Relaxed surfaces of TiS2 (P-3m1)

Miller indices refer to the conventional cell with roughly a = 3.4 Å, c = 5.6 Å. A slab's termination, or an adsorbate's site, needn't be the most stable one. Unless it was free, the lattice is the bulk crystal's, which may come from another functional.

A (0001) slab (6 S and 3 Ti atoms), relaxed in r2SCAN+rVV10:
9
Lattice="3.411 0 0 -1.7055 2.954 0 0 0 28.9914" pbc="T T F"
S 1.705 0.985 7.347
Ti 0 0 8.754
S 0 1.969 10.158
S 1.705 0.985 13.091
Ti 0 0 14.496
S 0 1.969 15.9
S 1.705 0.985 18.834
Ti 0 0 20.238
S 0 1.969 21.644
